Relaxed structures from a DFT study of CH3C(C)CH adsorbed on Al/Co-terminated CoAl(110)

They can include metastable forms and reference structures, such as a clean host or a free molecule. Learned potentials proposed many of the starting structures, and made any amorphous part.

A slab (Al32C4Co32H4), relaxed in rev-vdW-DF2 with the first 32 atoms held:
72
Lattice="9.8332 0 0 -3.2777 9.2708 0 0 0 22.5" pbc="T T F"
Al 0 0 6
Co 2.458 0 6
Al 4.917 0 6
Co 7.375 0 6
Co -0.819 2.318 6
Al 1.639 2.318 6
Co 4.097 2.318 6
Al 6.555 2.318 6
Al -1.639 4.635 6
Co 0.819 4.635 6
Al 3.278 4.635 6
Co 5.736 4.635 6
Co -2.458 6.953 6
Al 0 6.953 6
Co 2.458 6.953 6
Al 4.917 6.953 6
Co 0.819 1.159 8.007
Al 3.278 1.159 8.007
Co 5.736 1.159 8.007
Al 8.194 1.159 8.007
Al 0 3.477 8.007
Co 2.458 3.477 8.007
Al 4.917 3.477 8.007
Co 7.375 3.477 8.007
Co -0.819 5.794 8.007
Al 1.639 5.794 8.007
Co 4.097 5.794 8.007
Al 6.555 5.794 8.007
Al -1.639 8.112 8.007
Co 0.819 8.112 8.007
Al 3.278 8.112 8.007
Co 5.736 8.112 8.007
Co 2.442 0.009 10.028
Al 4.919 0.003 10.016
Al 1.639 2.318 9.985
Co 4.076 2.333 10.018
Al 6.539 2.309 9.992
Co 9.01 2.294 9.983
Co 0.831 4.628 10.011
Co 5.735 4.641 9.997
Al 8.179 4.645 10.017
Al 3.29 4.653 10.006
Co -2.429 6.947 10.034
Al 0.005 6.947 10.031
Co 2.459 6.957 10
Al 4.927 6.963 10.011
Al -3.277 9.265 10.037
Co 4.103 9.269 10.001
Co 5.748 1.172 11.943
Co 7.274 3.431 11.912
Co 4.129 5.823 11.929
Co 0.824 8.125 11.938
Al -0.207 3.462 11.97
Co 2.47 3.456 11.991
Co 5.745 8.101 11.957
Al 8.185 1.136 12.149
Co 0.871 1.296 12.054
Al 4.897 3.481 12.145
Co -0.759 5.755 12.055
Al 1.703 5.821 12.105
Al 6.567 5.788 12.127
Al -1.636 8.133 12.139
Al 3.346 1.127 12.153
Al 3.284 8.129 12.15
C 1.345 2.601 13.202
C 0.288 4.913 13.5
C 1.358 3.897 13.828
H -0.119 5.369 14.416
C 2.064 4.077 15.157
H 2.511 5.08 15.229
H 2.856 3.327 15.281
H 1.339 3.963 15.981

A slab (Al32C4Co32H4), relaxed in rev-vdW-DF2 with the first 32 atoms held:
72
Lattice="9.8332 0 0 -3.2777 9.2708 0 0 0 22.5" pbc="T T F"
Al 0 0 6
Co 2.458 0 6
Al 4.917 0 6
Co 7.375 0 6
Co -0.819 2.318 6
Al 1.639 2.318 6
Co 4.097 2.318 6
Al 6.555 2.318 6
Al -1.639 4.635 6
Co 0.819 4.635 6
Al 3.278 4.635 6
Co 5.736 4.635 6
Co -2.458 6.953 6
Al 0 6.953 6
Co 2.458 6.953 6
Al 4.917 6.953 6
Co 0.819 1.159 8.007
Al 3.278 1.159 8.007
Co 5.736 1.159 8.007
Al 8.194 1.159 8.007
Al 0 3.477 8.007
Co 2.458 3.477 8.007
Al 4.917 3.477 8.007
Co 7.375 3.477 8.007
Co -0.819 5.794 8.007
Al 1.639 5.794 8.007
Co 4.097 5.794 8.007
Al 6.555 5.794 8.007
Al -1.639 8.112 8.007
Co 0.819 8.112 8.007
Al 3.278 8.112 8.007
Co 5.736 8.112 8.007
Co 2.448 0.012 10.002
Al 4.908 0.001 10.008
Co -0.804 2.308 10
Al 1.641 2.315 10.033
Co 4.081 2.328 10.006
Al 6.568 2.305 9.997
Al -1.624 4.623 10.001
Co 0.849 4.626 10.02
Al 3.286 4.64 9.993
Co 5.737 4.633 9.997
Co -2.46 6.956 9.994
Al -0.002 6.96 9.996
Co 2.481 6.951 10.044
Al 4.927 6.965 9.993
Co 4.091 9.241 10.037
Al 6.55 9.264 10.044
Co 5.751 1.156 11.91
Co 7.413 3.436 11.925
Co -0.817 5.789 11.91
Co 0.776 8.132 11.918
Co 0.833 1.171 11.968
Co 4.273 5.735 11.98
Co 5.744 8.01 11.991
Al 8.201 1.132 12.114
Al 3.296 1.189 12.144
Al 5.007 3.403 12.106
Al 0.011 3.483 12.132
Co 2.55 3.602 12.064
Al 6.667 5.716 12.087
Al 1.534 5.864 12.118
Al -1.644 8.107 12.131
Al 3.151 8.153 12.287
C 3.063 4.899 13.235
C 4.185 7.059 13.592
C 3.91 5.715 14.045
H 5.049 7.505 14.136
H 4.697 4.027 15.167
C 4.629 5.122 15.235
H 5.64 5.539 15.347
H 4.059 5.363 16.148

A slab (Al32C4Co32H4), relaxed in rev-vdW-DF2 with the first 32 atoms held:
72
Lattice="9.8332 0 0 -3.2777 9.2708 0 0 0 22.5" pbc="T T F"
Al 0 0 6
Co 2.458 0 6
Al 4.917 0 6
Co 7.375 0 6
Co -0.819 2.318 6
Al 1.639 2.318 6
Co 4.097 2.318 6
Al 6.555 2.318 6
Al -1.639 4.635 6
Co 0.819 4.635 6
Al 3.278 4.635 6
Co 5.736 4.635 6
Co -2.458 6.953 6
Al 0 6.953 6
Co 2.458 6.953 6
Al 4.917 6.953 6
Co 0.819 1.159 8.007
Al 3.278 1.159 8.007
Co 5.736 1.159 8.007
Al 8.194 1.159 8.007
Al 0 3.477 8.007
Co 2.458 3.477 8.007
Al 4.917 3.477 8.007
Co 7.375 3.477 8.007
Co -0.819 5.794 8.007
Al 1.639 5.794 8.007
Co 4.097 5.794 8.007
Al 6.555 5.794 8.007
Al -1.639 8.112 8.007
Co 0.819 8.112 8.007
Al 3.278 8.112 8.007
Co 5.736 8.112 8.007
Al 0.003 0.001 10.001
Co 7.372 0.003 9.991
Al 1.644 2.314 10.016
Co 4.101 2.306 9.984
Al 6.552 2.311 10.024
Co 8.994 2.344 10.045
Co 0.801 4.644 10.017
Al 3.273 4.631 9.989
Co 5.75 4.634 10.039
Al 8.184 4.631 10.015
Co -2.447 6.936 10.036
Al 0.01 6.972 9.99
Co 2.461 6.958 9.985
Al 4.922 6.955 10.015
Co -0.819 9.267 10.002
Al 1.637 9.268 10.012
Co 0.822 1.122 11.934
Co 5.729 1.129 11.937
Co 2.503 3.489 11.922
Co 4.023 5.809 11.905
Co 0.818 8.101 11.934
Co 5.738 8.144 11.92
Co -0.846 5.778 11.982
Al 8.202 1.139 12.113
Al 3.268 1.154 12.143
Al 4.905 3.462 12.057
Co 7.373 3.476 12.094
Al 1.641 5.796 12.106
Al 3.28 8.117 12.134
Al 0.129 3.407 12.153
Al -1.645 8.098 12.165
Al 6.462 5.886 12.272
C -1.237 4.57 13.237
C 6.311 4.402 13.667
C 7.622 4.045 14.119
H 5.482 4.015 14.286
H -0.925 2.754 15.281
C 7.917 3.225 15.341
H 7.155 2.445 15.485
H 7.905 3.88 16.228

A slab (Al32C4Co32H4), relaxed in rev-vdW-DF2 with the first 32 atoms held:
72
Lattice="9.8332 0 0 -3.2777 9.2708 0 0 0 22.5" pbc="T T F"
Al 0 0 6
Co 2.458 0 6
Al 4.917 0 6
Co 7.375 0 6
Co -0.819 2.318 6
Al 1.639 2.318 6
Co 4.097 2.318 6
Al 6.555 2.318 6
Al -1.639 4.635 6
Co 0.819 4.635 6
Al 3.278 4.635 6
Co 5.736 4.635 6
Co -2.458 6.953 6
Al 0 6.953 6
Co 2.458 6.953 6
Al 4.917 6.953 6
Co 0.819 1.159 8.007
Al 3.278 1.159 8.007
Co 5.736 1.159 8.007
Al 8.194 1.159 8.007
Al 0 3.477 8.007
Co 2.458 3.477 8.007
Al 4.917 3.477 8.007
Co 7.375 3.477 8.007
Co -0.819 5.794 8.007
Al 1.639 5.794 8.007
Co 4.097 5.794 8.007
Al 6.555 5.794 8.007
Al -1.639 8.112 8.007
Co 0.819 8.112 8.007
Al 3.278 8.112 8.007
Co 5.736 8.112 8.007
Co 7.336 0.038 10.035
Al 9.819 0 10.033
Co -0.81 2.303 10.02
Al 1.642 2.293 10.017
Co 4.083 2.331 10.001
Al 6.542 2.337 10.038
Al -1.623 4.646 10.006
Co 0.863 4.604 10.028
Al 3.299 4.648 10.048
Co 5.75 4.663 9.985
Al 0.001 6.924 9.977
Co 2.461 6.955 10.008
Al 4.917 6.984 9.992
Co 7.37 6.96 9.994
Co -0.841 9.234 9.955
Al 1.63 9.267 10.043
Co 7.434 3.52 11.925
Co -0.772 5.81 11.935
Co 4.132 5.938 11.932
Co 0.77 7.952 11.92
Co 5.671 8.137 11.945
Al 3.167 0.843 11.998
Co 0.852 1.226 12.05
Al 8.162 1.184 12.14
Co 5.568 1.316 12.069
Co 2.539 3.348 12.063
Al 0 3.527 12.113
Al 5.058 3.746 12.114
Al 1.697 5.732 12.152
Al 6.614 5.857 12.155
Al -1.714 8.077 12.16
Al 3.198 8.198 12.156
C 4.098 2.273 13.009
C 1.673 2.14 13.564
C 3.014 2.529 13.935
H 0.947 2.37 14.364
H 4.042 4.007 15.129
C 3.285 3.219 15.249
H 2.369 3.662 15.667
H 3.679 2.486 15.973

A slab (Al32C4Co32H4), relaxed in rev-vdW-DF2 with the first 32 atoms held:
72
Lattice="9.8332 0 0 -3.2777 9.2708 0 0 0 22.5" pbc="T T F"
Al 0 0 6
Co 2.458 0 6
Al 4.917 0 6
Co 7.375 0 6
Co -0.819 2.318 6
Al 1.639 2.318 6
Co 4.097 2.318 6
Al 6.555 2.318 6
Al -1.639 4.635 6
Co 0.819 4.635 6
Al 3.278 4.635 6
Co 5.736 4.635 6
Co -2.458 6.953 6
Al 0 6.953 6
Co 2.458 6.953 6
Al 4.917 6.953 6
Co 0.819 1.159 8.007
Al 3.278 1.159 8.007
Co 5.736 1.159 8.007
Al 8.194 1.159 8.007
Al 0 3.477 8.007
Co 2.458 3.477 8.007
Al 4.917 3.477 8.007
Co 7.375 3.477 8.007
Co -0.819 5.794 8.007
Al 1.639 5.794 8.007
Co 4.097 5.794 8.007
Al 6.555 5.794 8.007
Al -1.639 8.112 8.007
Co 0.819 8.112 8.007
Al 3.278 8.112 8.007
Co 5.736 8.112 8.007
Co 7.362 0.007 10.007
Co -0.813 2.328 9.986
Al 1.655 2.328 9.982
Co 4.104 2.311 9.993
Al 6.553 2.337 9.981
Co 0.807 4.635 10.006
Al 3.27 4.639 10.019
Co 5.746 4.633 10.021
Al -0.003 6.943 10.019
Co 7.352 6.946 10.04
Co 2.463 6.956 10.007
Al 4.914 6.962 10.033
Al -3.251 9.249 10.018
Co -0.807 9.261 9.994
Al 1.629 9.253 9.999
Al 8.188 4.626 10.06
Co 0.954 1.202 11.9
Co 5.769 1.214 11.929
Co 2.437 3.448 11.936
Co 4.098 5.804 11.942
Co 0.842 8.094 11.942
Al 8.423 1.118 11.956
Co -0.814 5.794 11.971
Co 7.294 3.268 12.104
Al 4.835 3.514 12.122
Al 1.652 5.776 12.146
Al -1.614 8.117 12.113
Co 5.715 8.106 12.064
Al 3.34 1.155 12.156
Al -0.01 3.482 12.158
Al 6.567 5.73 12.158
Al 3.277 8.139 12.183
C 6.899 1.784 13.214
C 4.98 9.023 13.674
C 7.562 0.893 14.151
H 5.572 8.529 14.458
C 7.643 1.322 15.594
H 8.232 2.25 15.675
H 6.636 1.543 15.98
H 8.107 0.548 16.218
